Relaxed structures from a DFT study of interstitial Ni in B4C (Cm)

They can include metastable forms and reference structures, such as a clean host or a free molecule. Learned potentials proposed many of the starting structures, and made any amorphous part.

A periodic cell (B96C24Ni), relaxed in HSE06:
121
Lattice="-4.8622 0 8.8409 -8.7521 -5.594 -0.0004 8.7521 -5.594 0.0004" pbc="T T T"
B 0.865 -9.743 0.515
B 0.865 -7.038 0.516
B 5.245 -6.956 0.522
B -3.476 -6.95 0.512
B -3.507 -4.232 0.521
B 0.823 -4.178 0.497
B 5.276 -4.238 0.513
B 0.823 -1.415 0.498
B -1.984 -9.289 1.343
B -1.982 -7.496 1.34
B 2.37 -6.527 1.343
B -6.347 -6.409 1.331
B 2.407 -4.783 1.327
B -6.38 -4.665 1.341
B -2.007 -3.699 1.342
B -2.005 -1.899 1.34
B -0.573 -10.267 1.428
B 3.806 -7.488 1.431
B -4.874 -7.427 1.427
B -0.575 -6.51 1.431
B -0.59 -4.7 1.433
B 3.878 -3.757 1.429
B -4.947 -3.695 1.432
Ni 2.125 -2.798 1.382
B -0.591 -0.889 1.435
B 0.934 -9.75 2.268
B -7.854 -6.967 2.294
B -3.405 -6.962 2.281
B 0.933 -7.03 2.268
B 5.318 -6.967 2.272
B -3.436 -4.219 2.27
B 0.899 -4.217 2.295
B 5.346 -4.223 2.281
B -2.528 -8.39 2.793
B -6.95 -5.568 2.793
B 1.802 -5.618 2.792
B -2.562 -2.796 2.79
B -4.308 -8.389 2.91
B -8.745 -5.567 2.913
B 0.008 -5.617 2.913
B -4.354 -2.796 2.903
C 1.074 -8.39 3.096
C -3.292 -5.59 3.102
C 5.461 -5.596 3.103
C 1.073 -2.795 3.138
B -0.262 -8.391 3.589
B -4.645 -5.591 3.559
B 4.108 -5.594 3.559
B -0.281 -2.796 3.564
C -1.6 -8.39 4.093
C -5.987 -5.59 4.07
C 2.765 -5.595 4.07
C -1.616 -2.796 4.081
B -6.802 -8.392 4.442
C -5.068 -8.391 4.392
B 1.943 -8.39 4.415
C -9.461 -5.586 4.401
B -2.431 -5.589 4.429
C -0.71 -5.601 4.401
C -5.084 -2.796 4.389
B -2.431 -0.005 4.428
B -1.563 -9.753 4.949
B -5.931 -6.952 4.938
B -1.562 -7.028 4.949
B 2.814 -6.955 4.937
B -5.938 -4.23 4.936
B 2.821 -4.235 4.939
B -1.56 -4.155 4.951
B -1.56 -1.439 4.952
B -4.426 -9.293 5.757
B -4.424 -7.493 5.753
B 1.367 -7.479 5.843
B -8.81 -6.497 5.768
B -0.059 -6.493 5.763
B -8.81 -4.698 5.76
B -0.056 -4.694 5.765
B -7.386 -3.703 5.845
B -4.433 -3.696 5.756
B -4.432 -1.901 5.754
B -3.001 -10.28 5.851
B -7.374 -7.48 5.856
B -3.003 -6.497 5.853
B -3.003 -4.678 5.855
B 1.377 -3.703 5.86
B -3.004 -0.911 5.858
B -1.488 -9.766 6.693
B -5.857 -6.967 6.683
B -1.49 -7.013 6.693
B 2.882 -6.967 6.68
B -5.871 -4.218 6.68
B -1.489 -4.157 6.703
B 2.895 -4.218 6.685
B -1.49 -1.435 6.703
B -4.979 -8.389 7.198
B -9.368 -5.595 7.209
B -0.615 -5.59 7.21
B -5.007 -2.795 7.184
B -6.762 -8.389 7.322
B -11.164 -5.592 7.32
B -2.411 -5.591 7.321
B -6.792 -2.795 7.312
C -1.353 -8.39 7.516
C -5.731 -5.596 7.506
C 3.021 -5.589 7.506
C -1.352 -2.796 7.532
B -2.7 -8.389 7.983
B -7.078 -5.583 7.971
B 1.675 -5.604 7.972
B -2.641 -2.796 8.226
C -4.087 -2.795 8.45
C -4.04 -8.389 8.492
C -8.41 -5.586 8.495
C 0.343 -5.6 8.495
B -4.878 -11.171 8.833
B -9.172 -8.392 8.811
C -7.471 -8.391 8.813
C -11.903 -5.576 8.805
B -4.878 -5.61 8.833
C -3.15 -5.613 8.805
B -9.239 -2.797 8.838
C -7.514 -2.797 8.813

A periodic cell (B96C24Ni, charge -1, net moment 1 μB), relaxed in HSE06:
121
Lattice="-4.8622 0 8.8409 -8.7521 -5.594 -0.0004 8.7521 -5.594 0.0004" pbc="T T T"
B 0.87 -9.747 0.511
B -3.479 -6.95 0.511
B 0.87 -7.038 0.512
B 5.243 -6.956 0.52
B -3.507 -4.23 0.52
B 0.822 -4.16 0.5
B 5.272 -4.235 0.513
B 0.823 -1.44 0.504
B -1.977 -9.286 1.346
B -1.972 -7.499 1.341
B 2.37 -6.519 1.341
B -6.343 -6.415 1.317
B 2.409 -4.769 1.321
B -6.381 -4.672 1.342
B -2.007 -3.698 1.343
B -2.007 -1.899 1.337
B -0.57 -10.269 1.433
B 3.802 -7.487 1.426
B -4.869 -7.42 1.422
B -0.571 -6.512 1.431
B -0.588 -4.699 1.434
B 3.876 -3.755 1.427
B -4.951 -3.696 1.431
Ni 2.132 -2.788 1.425
B -0.592 -0.892 1.435
B -3.396 -9.814 2.278
B 0.936 -9.752 2.265
B -3.397 -6.961 2.277
B 0.937 -7.029 2.264
B 5.315 -6.967 2.269
B -3.437 -4.217 2.269
B 0.895 -4.207 2.304
B 0.884 -1.393 2.313
B -2.527 -8.389 2.791
B -6.952 -5.576 2.785
B 1.803 -5.616 2.787
B -2.565 -2.793 2.789
B -4.314 -8.389 2.912
B -8.749 -5.575 2.911
B 0.009 -5.614 2.911
B -4.358 -2.794 2.896
C 1.08 -8.389 3.088
C -3.29 -5.588 3.104
C 5.459 -5.594 3.103
C 1.075 -2.805 3.164
B -0.269 -8.391 3.544
B -4.649 -5.601 3.543
B 4.104 -5.589 3.554
B -0.267 -2.787 3.643
C -1.595 -8.388 4.087
C -5.988 -5.596 4.065
C 2.764 -5.594 4.067
C -1.637 -2.794 4.082
C -5.049 -8.391 4.398
B 1.938 -8.392 4.411
C -9.466 -5.587 4.396
B -2.433 -5.585 4.432
C -0.711 -5.598 4.399
C -5.087 -2.797 4.384
B -2.435 -0.007 4.431
B -6.803 -8.394 4.455
B -1.561 -9.752 4.942
B -5.931 -6.959 4.937
B -1.557 -7.026 4.945
B 2.812 -6.956 4.932
B -5.941 -4.234 4.93
B 2.818 -4.23 4.938
B -1.57 -4.142 4.956
B -1.569 -1.445 4.957
B -4.434 -1.902 5.75
B -4.421 -9.293 5.761
B -4.414 -7.497 5.76
B 1.364 -7.476 5.838
B -8.814 -6.506 5.765
B -0.058 -6.483 5.758
B -8.811 -4.703 5.752
B -0.06 -4.681 5.761
B -7.391 -3.704 5.839
B -4.437 -3.698 5.752
B -2.999 -10.276 5.853
B -7.373 -7.482 5.862
B -2.998 -6.501 5.858
B -3.005 -4.681 5.858
B 1.376 -3.7 5.864
B -3.006 -0.908 5.862
B -1.485 -9.763 6.686
B -5.846 -6.969 6.685
B -1.483 -7.013 6.689
B 2.88 -6.967 6.675
B -5.876 -4.219 6.674
B -1.496 -4.15 6.708
B 2.903 -4.219 6.686
B -1.497 -1.439 6.709
B -4.977 -8.392 7.2
B -9.366 -5.597 7.204
B -0.611 -5.586 7.205
B -5.015 -2.796 7.174
B -6.767 -8.39 7.321
B -11.16 -5.591 7.321
B -2.407 -5.591 7.321
B -6.796 -2.795 7.305
C -1.346 -8.388 7.51
C -5.73 -5.593 7.506
C 3.028 -5.592 7.509
C -1.371 -2.793 7.544
B -2.707 -8.393 7.943
B -7.076 -5.587 7.97
B 1.684 -5.606 7.985
B -2.646 -2.804 8.296
C -4.109 -2.8 8.436
C -4.036 -8.393 8.491
C -8.408 -5.585 8.491
C 0.345 -5.599 8.494
B -9.166 -8.388 8.805
C -7.466 -8.388 8.808
B -0.492 -8.392 8.836
C -11.896 -5.576 8.804
B -4.875 -5.604 8.836
C -3.149 -5.611 8.804
B 3.879 -5.586 8.838
C -7.514 -2.799 8.812

A periodic cell (B96C24Ni, charge -2), relaxed in HSE06:
121
Lattice="-4.8622 0 8.8409 -8.7521 -5.594 -0.0004 8.7521 -5.594 0.0004" pbc="T T T"
B -4.351 -8.372 0.008
B -8.742 -5.597 0.018
C -7.02 -5.598 0.004
B 0.953 -7.042 0.44
B 0.877 -9.754 0.54
B -3.475 -6.947 0.534
B 5.267 -6.941 0.499
B -3.502 -4.216 0.515
B 5.269 -4.225 0.506
B 0.917 -4.146 0.508
B 0.87 -1.445 0.554
B -1.982 -9.3 1.346
B -1.954 -7.508 1.339
B -0.477 -6.54 1.335
B 2.44 -6.489 1.273
B -0.511 -4.691 1.329
B 2.425 -4.686 1.304
B -1.978 -3.672 1.291
B -1.987 -1.884 1.335
B -0.561 -10.28 1.442
B -4.931 -7.482 1.44
B 3.836 -7.468 1.399
B -6.385 -6.512 1.379
B -6.388 -4.697 1.362
B -4.958 -3.686 1.418
B 3.834 -3.697 1.417
B -0.567 -0.906 1.449
B 1.064 -7.077 2.158
B 0.917 -9.744 2.311
B -3.417 -6.988 2.271
B 5.328 -6.952 2.256
B -3.458 -4.194 2.253
B 1.011 -4.176 2.261
B 5.334 -4.216 2.262
B 0.904 -1.467 2.332
B 1.891 -5.609 2.726
B -2.529 -8.407 2.808
B 0.17 -5.728 2.803
B -6.95 -5.598 2.804
B -2.551 -2.756 2.799
B -4.335 -8.391 2.897
B -8.738 -5.593 2.923
B -4.355 -2.777 2.886
C 0.992 -8.362 3.09
C -3.345 -5.618 3.077
C 5.458 -5.588 3.097
Ni -1.485 -4.712 3.079
C 0.993 -2.85 3.159
B -4.665 -5.576 3.582
B 4.12 -5.58 3.583
B -0.349 -7.87 3.683
B -0.317 -3.26 3.863
C -1.659 -8.481 4.124
C -0.482 -6.331 4.113
C -5.997 -5.576 4.096
C 2.778 -5.585 4.074
C -1.665 -2.684 4.126
B -2.447 -11.182 4.447
C -5.074 -8.382 4.391
B 1.9 -8.363 4.394
C -9.46 -5.586 4.413
C -5.092 -2.78 4.382
B 1.945 -2.794 4.414
B -2.478 -5.632 4.469
B -1.569 -9.781 4.937
B -1.666 -7.122 4.94
B 2.816 -6.952 4.935
B -5.925 -6.949 4.943
B -5.954 -4.202 4.935
B 2.808 -4.219 4.946
B -1.583 -4.005 5.017
B -1.566 -1.385 4.957
B -0.007 -6.405 5.684
B -4.428 -9.284 5.757
B -4.419 -7.485 5.768
B -8.804 -6.478 5.771
B -8.809 -4.685 5.761
B -0.076 -4.499 5.779
B -7.391 -3.677 5.85
B -4.437 -3.682 5.753
B -4.425 -1.891 5.759
B -3.001 -10.271 5.872
B -7.358 -7.455 5.858
B 1.378 -7.458 5.869
B -3.005 -6.483 5.893
B -2.997 -4.647 5.865
B 1.392 -3.646 5.897
B -3.003 -0.886 5.883
B -5.851 -9.799 6.695
B -1.479 -9.75 6.693
B -10.237 -6.984 6.708
B -5.846 -6.957 6.685
B -1.458 -6.988 6.664
B 2.902 -6.956 6.687
B -5.866 -4.199 6.677
B -1.5 -4.106 6.732
B -0.578 -5.532 7.138
B -4.969 -8.386 7.203
B -9.356 -5.575 7.218
B -4.984 -2.787 7.205
B -6.752 -8.366 7.336
B -2.378 -5.557 7.307
B -6.773 -2.782 7.316
B -11.155 -5.575 7.35
C -1.313 -8.36 7.501
C -5.709 -5.579 7.488
C 3.044 -5.585 7.522
C -1.348 -2.735 7.563
B -2.664 -8.397 7.934
B -7.048 -5.576 7.985
B 1.689 -5.585 7.961
B -2.691 -2.779 8.003
C -3.996 -8.424 8.463
C -8.389 -5.583 8.502
C 0.35 -5.582 8.465
C -4.036 -2.783 8.493
C -7.488 -8.383 8.82
B -0.472 -8.376 8.825
B -4.815 -5.602 8.788
C -3.083 -5.581 8.774
C -7.5 -2.777 8.801

A periodic cell (B96C24Ni, charge -3, net moment 1 μB), relaxed in HSE06:
121
Lattice="-4.8622 0 8.8409 -8.7521 -5.594 -0.0004 8.7521 -5.594 0.0004" pbc="T T T"
B -8.739 -5.599 0.02
C -7.013 -5.602 0.006
B 0.958 -7.044 0.437
B 0.889 -9.761 0.539
B -3.473 -6.954 0.52
B 5.269 -6.937 0.494
B -3.493 -4.207 0.509
B 5.277 -4.229 0.494
B 0.912 -4.149 0.519
B 0.881 -1.447 0.559
B -1.974 -9.302 1.34
B -1.953 -7.514 1.331
B -0.473 -6.546 1.346
B 2.451 -6.487 1.262
B -0.515 -4.692 1.338
B 2.432 -4.686 1.296
B -1.975 -3.669 1.308
B -1.983 -1.883 1.339
B -0.551 -10.286 1.442
B -4.928 -7.493 1.424
B 3.839 -7.468 1.387
B -6.374 -6.52 1.388
B -6.374 -4.708 1.363
B -4.956 -3.681 1.402
B 3.841 -3.701 1.401
B -0.558 -0.907 1.45
B 1.087 -7.094 2.148
B -3.419 -6.993 2.246
B -3.46 -4.189 2.238
B 0.941 -9.763 2.308
B 5.325 -6.954 2.254
B 1.016 -4.187 2.269
B 5.338 -4.213 2.254
B 0.907 -1.478 2.343
B 1.921 -5.612 2.714
B -2.521 -8.403 2.798
B 0.226 -5.765 2.836
B -6.915 -5.608 2.819
B -2.551 -2.759 2.803
B -4.336 -8.39 2.885
B -8.724 -5.597 2.924
B -4.359 -2.782 2.883
C -3.385 -5.611 2.981
C 1.03 -8.391 3.071
C 5.464 -5.584 3.091
Ni -1.474 -4.894 3.11
C 0.97 -2.869 3.172
B 4.131 -5.577 3.585
B -0.287 -7.897 3.698
B -4.551 -5.528 3.774
B -0.356 -3.324 3.868
C -1.65 -8.444 4.114
C -0.342 -6.408 4.129
C -5.966 -5.567 4.118
C 2.791 -5.585 4.077
C -1.683 -2.681 4.126
B -2.436 -11.169 4.44
C -5.079 -8.379 4.39
B 1.91 -8.364 4.396
C -9.453 -5.569 4.414
C -5.094 -2.773 4.396
B 1.932 -2.793 4.418
B -2.699 -5.551 4.495
B -1.576 -9.748 4.936
B -1.687 -7.022 4.87
B 2.818 -6.95 4.942
B 2.805 -4.215 4.944
B -1.562 -1.38 4.947
B -5.932 -6.941 4.951
B -5.966 -4.198 4.956
B -1.642 -4.037 4.98
B 0.021 -6.38 5.69
B -4.435 -9.284 5.758
B -4.43 -7.496 5.775
B -8.805 -6.466 5.771
B -8.816 -4.669 5.765
B -0.089 -4.508 5.775
B -4.462 -3.657 5.792
B -4.429 -1.878 5.776
B -3.005 -10.266 5.866
B -7.363 -7.452 5.86
B 1.381 -7.442 5.891
B -3.022 -6.491 5.886
B -3.078 -4.629 5.885
B -7.397 -3.663 5.856
B 1.375 -3.645 5.899
B -2.999 -0.879 5.877
B -1.466 -6.976 6.631
B -1.487 -9.74 6.693
B -10.237 -6.978 6.701
B -5.851 -6.958 6.691
B 2.9 -6.95 6.698
B -5.879 -4.189 6.695
B 2.893 -4.207 6.695
B -1.504 -4.107 6.709
B -0.61 -5.532 7.135
B -4.977 -8.391 7.207
B -9.363 -5.566 7.215
B -4.994 -2.774 7.225
B -6.757 -8.369 7.333
B -11.159 -5.575 7.346
B -2.41 -5.539 7.295
B -6.775 -2.774 7.327
C -1.31 -8.346 7.49
C -5.713 -5.58 7.5
C 3.039 -5.58 7.53
C -1.35 -2.732 7.548
B -2.662 -8.377 7.913
B 1.666 -5.601 7.916
B -7.052 -5.574 7.99
B -2.691 -2.798 7.99
C -3.989 -8.429 8.458
C -8.394 -5.579 8.497
C 0.339 -5.582 8.454
C -4.031 -2.786 8.502
B -9.211 -8.378 8.833
C -7.483 -8.389 8.812
B -0.468 -8.37 8.814
B -4.815 -5.606 8.798
C -3.086 -5.576 8.771
C -7.496 -2.767 8.806

A periodic cell (B96C24Ni, charge +4), relaxed in HSE06:
121
Lattice="-4.8622 0 8.8409 -8.7521 -5.594 -0.0004 8.7521 -5.594 0.0004" pbc="T T T"
B 0.869 -9.751 0.501
B -3.512 -6.962 0.511
B 0.872 -7.034 0.5
B 5.215 -6.915 0.528
B -3.538 -4.272 0.524
B 0.895 -4.16 0.486
B 5.238 -4.228 0.511
B 0.895 -1.438 0.488
B -2.012 -9.29 1.329
B -2.007 -7.502 1.324
B -6.364 -6.497 1.322
B 2.359 -6.481 1.317
B -6.393 -4.717 1.311
B 2.388 -4.697 1.32
B -2.079 -3.695 1.344
B -2.085 -1.908 1.344
B -0.578 -10.27 1.421
B -4.947 -7.489 1.421
B -0.581 -6.51 1.418
B -0.534 -4.742 1.413
B 3.801 -3.696 1.425
B -0.526 -0.845 1.427
B 3.796 -7.485 1.456
B -4.957 -3.694 1.459
B 0.943 -9.745 2.262
B -7.775 -7.011 2.29
B -3.436 -6.971 2.257
B 0.936 -7.034 2.259
B 5.289 -6.956 2.302
B -3.464 -4.232 2.301
B 0.969 -4.177 2.287
B 5.313 -4.218 2.258
Ni -0.578 -2.787 2.315
B -2.556 -8.392 2.78
B -6.928 -5.577 2.8
B 1.818 -5.611 2.799
B -4.346 -8.39 2.891
B -8.719 -5.555 2.918
B 0.027 -5.63 2.911
B -4.4 -2.796 2.937
B -2.612 -2.797 2.88
C 1.074 -8.389 3.08
C -3.308 -5.608 3.088
C 5.443 -5.581 3.092
C 1.051 -2.798 3.159
B -0.271 -8.389 3.567
B -4.651 -5.608 3.571
B 4.098 -5.578 3.572
C -1.613 -8.391 4.069
C -5.993 -5.59 4.08
C 2.754 -5.596 4.077
C -1.515 -2.799 4.094
B -6.748 -8.391 4.405
C -5.048 -8.39 4.389
B 1.926 -8.391 4.416
C -9.468 -5.567 4.378
B -2.447 -5.615 4.399
C -0.718 -5.623 4.373
B 6.306 -5.577 4.403
C -5.107 -2.798 4.405
B 0.094 -2.809 4.622
B -1.568 -9.743 4.931
B -1.568 -7.039 4.93
B 2.802 -6.957 4.943
B -5.928 -6.937 4.931
B 2.822 -4.251 4.93
B -5.951 -4.229 4.943
B -1.564 -4.191 4.914
B -1.562 -1.407 4.918
B -8.849 -6.491 5.719
B -0.05 -6.504 5.745
B -8.802 -4.688 5.745
B -0.098 -4.701 5.71
B -3.009 -10.28 5.839
B -4.441 -9.301 5.751
B -7.388 -7.492 5.821
B -4.438 -7.489 5.751
B 1.365 -7.482 5.846
B -3.01 -6.499 5.842
B -3.02 -4.678 5.832
B -7.39 -3.699 5.848
B -4.446 -3.699 5.759
B 1.364 -3.686 5.822
B -4.444 -1.9 5.755
B -3.019 -0.913 5.836
B -1.483 -9.764 6.682
B -5.869 -6.957 6.692
B -1.48 -7.014 6.68
B 2.877 -6.969 6.687
B -5.878 -4.215 6.688
B -1.504 -4.17 6.681
B 2.88 -4.231 6.691
B -1.507 -1.42 6.683
B -5.02 -8.391 7.207
B -9.367 -5.601 7.204
B -0.612 -5.584 7.199
B -4.998 -2.796 7.205
B -6.81 -8.389 7.326
B -11.162 -5.595 7.307
B -2.411 -5.588 7.304
B -6.795 -2.794 7.32
C -1.361 -8.384 7.512
C -5.746 -5.591 7.505
C 3.007 -5.593 7.506
C -1.348 -2.796 7.486
B -2.699 -2.798 7.949
B -2.717 -8.392 7.971
B -7.09 -5.581 7.984
B 1.663 -5.605 7.988
C -4.061 -8.394 8.481
C -8.431 -5.601 8.495
C 0.321 -5.585 8.494
C -4.034 -2.798 8.484
C -7.526 -8.392 8.805
B -0.5 -8.39 8.828
C -11.884 -5.596 8.794
B -4.856 -5.6 8.808
C -3.129 -5.595 8.793
B 3.893 -5.592 8.81
C -7.546 -2.8 8.803
B -0.5 -2.797 8.824

A periodic cell (B96C24Ni, charge -4), relaxed in HSE06:
121
Lattice="-4.8622 0 8.8409 -8.7521 -5.594 -0.0004 8.7521 -5.594 0.0004" pbc="T T T"
C -7.019 -5.604 0.001
B -0.005 -0.004 0.021
B 0.887 -9.766 0.537
B -3.474 -6.958 0.514
B 0.941 -7.045 0.45
B 5.255 -6.929 0.493
B -3.504 -4.198 0.508
B 0.906 -4.151 0.53
B 5.28 -4.235 0.485
B 0.881 -1.446 0.559
B -1.975 -9.304 1.335
B -1.96 -7.516 1.326
B 2.43 -6.487 1.272
B -0.537 -4.675 1.312
B 2.416 -4.692 1.307
B -1.986 -3.656 1.296
B -1.996 -1.873 1.341
B -0.55 -10.286 1.445
B -4.929 -7.496 1.418
B 3.825 -7.465 1.388
B -6.371 -6.521 1.384
B -0.493 -6.54 1.367
B -6.372 -4.712 1.355
B -4.963 -3.678 1.401
B 3.837 -3.706 1.397
B -0.56 -0.907 1.453
B 1.06 -7.096 2.165
B -3.42 -6.991 2.235
B -3.471 -4.19 2.233
B 5.335 -4.213 2.248
B 5.314 -6.949 2.253
B -7.798 -4.176 2.305
B 0.991 -4.194 2.28
B 0.912 -1.476 2.344
B 1.886 -5.617 2.73
B -2.522 -8.405 2.789
B -6.889 -5.609 2.819
B -2.562 -2.748 2.805
B -4.337 -8.389 2.878
B 0.172 -5.794 2.905
B -8.712 -5.596 2.925
B -4.363 -2.782 2.884
C -3.368 -5.614 2.951
Ni -1.493 -4.804 3.006
C 1.051 -8.408 3.074
C 5.459 -5.579 3.093
C 0.969 -2.868 3.17
B 4.123 -5.576 3.579
B -0.245 -7.928 3.749
B -0.382 -3.341 3.821
B -4.459 -5.494 3.872
C -1.65 -8.446 4.099
C -5.926 -5.563 4.114
C 2.786 -5.588 4.078
C -1.69 -2.67 4.126
C -0.292 -6.483 4.221
B -2.434 -11.167 4.44
C -5.078 -8.379 4.386
B 1.927 -8.37 4.401
C -9.448 -5.564 4.414
C -5.091 -2.774 4.402
B 1.928 -2.791 4.416
B -2.713 -5.529 4.47
B -1.685 -7.002 4.839
B -1.58 -9.74 4.934
B -5.924 -6.934 4.947
B 2.806 -4.214 4.94
B -1.557 -1.377 4.946
B 2.831 -6.954 4.95
B -5.96 -4.204 4.961
B -1.636 -4.053 4.963
B 0.066 -6.374 5.747
B -4.435 -9.287 5.755
B -4.423 -7.502 5.77
B -8.8 -6.459 5.768
B -8.815 -4.66 5.765
B -0.092 -4.514 5.79
B -4.455 -3.656 5.798
B -4.412 -1.882 5.781
B -3.003 -10.266 5.865
B -7.357 -7.449 5.856
B 1.414 -7.43 5.934
B -3.008 -6.501 5.864
B -3.089 -4.628 5.862
B -7.387 -3.656 5.863
B 1.372 -3.644 5.897
B -2.99 -0.878 5.877
B -1.47 -6.969 6.635
B -1.489 -9.736 6.691
B -10.229 -6.973 6.698
B -5.847 -6.961 6.687
B -5.872 -4.191 6.702
B 2.893 -4.213 6.689
B -1.502 -4.107 6.703
B -5.816 -1.362 6.706
B -4.977 -8.395 7.205
B -9.36 -5.561 7.212
B -0.63 -5.531 7.152
B -4.975 -2.779 7.231
B -6.757 -8.373 7.328
B -11.157 -5.573 7.344
B -2.43 -5.534 7.288
B -6.755 -2.775 7.339
C -1.318 -8.347 7.491
C -5.714 -5.588 7.5
C 3.029 -5.582 7.526
C -1.344 -2.726 7.54
B 1.617 -5.656 7.793
B -2.668 -8.358 7.917
B -7.049 -5.565 8.003
B -2.682 -2.816 7.981
C -3.995 -8.427 8.462
C -8.395 -5.574 8.497
C 0.334 -5.581 8.454
C -4.017 -2.79 8.508
B -9.212 -8.381 8.829
C -7.484 -8.395 8.806
B -0.477 -8.364 8.814
B -4.827 -5.608 8.806
C -3.102 -5.578 8.774
C -7.5 -2.758 8.808

A periodic cell (B96C24Ni, charge +3, net moment 1 μB), relaxed in HSE06:
121
Lattice="-4.8622 0 8.8409 -8.7521 -5.594 -0.0004 8.7521 -5.594 0.0004" pbc="T T T"
B 0.874 -9.765 0.514
B -3.504 -6.971 0.514
B 0.88 -7.045 0.51
B 5.21 -6.944 0.525
B -3.54 -4.263 0.521
B 0.897 -4.174 0.502
B 5.25 -4.239 0.513
B 0.901 -1.445 0.505
B -1.998 -9.303 1.333
B -1.997 -7.506 1.329
B -6.358 -6.508 1.338
B 2.376 -6.505 1.336
B -6.377 -4.708 1.334
B 2.391 -4.705 1.335
B -2.058 -3.742 1.317
B -2.063 -1.876 1.32
B -0.571 -10.281 1.427
B -4.941 -7.495 1.421
B 3.792 -7.493 1.44
B -0.569 -6.525 1.422
B -0.559 -4.734 1.407
B -4.96 -3.713 1.44
B 3.811 -3.715 1.423
B -0.55 -0.885 1.422
B 0.948 -9.767 2.268
B -7.758 -7.01 2.292
B -3.428 -6.982 2.258
B 0.947 -7.04 2.262
B 5.293 -6.971 2.288
B -3.457 -4.239 2.284
B 0.984 -4.201 2.293
B 5.324 -4.229 2.258
Ni -0.603 -2.806 2.37
B -2.549 -8.402 2.778
B -6.924 -5.587 2.796
B 1.823 -5.624 2.794
B -4.339 -8.402 2.888
B -8.716 -5.581 2.908
B 0.03 -5.634 2.902
B -4.389 -2.81 2.922
B -2.605 -2.809 2.869
C 1.081 -8.402 3.087
C -3.302 -5.615 3.086
C 5.45 -5.596 3.091
C 1.06 -2.813 3.158
B -0.265 -8.404 3.563
B -4.646 -5.606 3.563
B 4.104 -5.601 3.563
C -1.606 -8.402 4.071
C -5.983 -5.596 4.081
C 2.764 -5.61 4.079
C -1.526 -2.808 4.115
B -6.74 -8.398 4.411
C -5.041 -8.398 4.389
C -9.46 -5.579 4.38
B -2.442 -5.624 4.4
C -0.711 -5.63 4.375
B 6.312 -5.589 4.404
B -6.812 -2.808 4.415
C -5.091 -2.806 4.404
B 0.105 -2.836 4.592
B -1.562 -9.755 4.934
B -1.559 -7.049 4.93
B 2.814 -6.97 4.944
B -5.923 -6.944 4.932
B 2.829 -4.262 4.929
B -5.936 -4.238 4.944
B -1.566 -4.203 4.925
B -1.558 -1.414 4.927
B -8.84 -6.496 5.724
B -0.042 -6.513 5.747
B -0.094 -4.711 5.711
B -3.003 -10.293 5.843
B -4.434 -9.309 5.751
B -7.382 -7.502 5.823
B -4.433 -7.498 5.753
B 1.375 -7.495 5.845
B -3.001 -6.512 5.844
B -8.797 -4.696 5.751
B -3.015 -4.695 5.84
B -7.378 -3.711 5.847
B -4.435 -3.706 5.763
B 1.372 -3.696 5.822
B -4.434 -1.91 5.762
B -3.011 -0.923 5.841
B -1.48 -9.775 6.688
B -5.861 -6.966 6.695
B -1.473 -7.025 6.682
B 2.885 -6.981 6.691
B -5.867 -4.226 6.689
B -1.499 -4.184 6.688
B 2.89 -4.243 6.692
B -1.498 -1.428 6.687
B -5.011 -8.402 7.209
B -9.361 -5.609 7.208
B -0.604 -5.595 7.202
B -4.988 -2.806 7.211
B -6.801 -8.401 7.328
B -11.157 -5.607 7.318
B -2.405 -5.602 7.314
B -6.788 -2.808 7.322
C -1.355 -8.394 7.512
C -5.737 -5.602 7.51
C 3.017 -5.605 7.511
C -1.343 -2.807 7.491
B -2.707 -8.405 7.984
B -7.078 -5.589 8
B 1.675 -5.618 8.001
B -2.691 -2.806 7.967
C -4.053 -8.406 8.485
C -8.423 -5.608 8.496
C 0.329 -5.599 8.495
C -4.026 -2.808 8.494
C -7.517 -8.401 8.808
C -11.877 -5.604 8.81
B -4.848 -5.61 8.819
C -3.122 -5.606 8.806
B -9.244 -2.806 8.834
C -7.529 -2.807 8.811
B -0.489 -2.809 8.829
B -4.851 -0.012 8.822
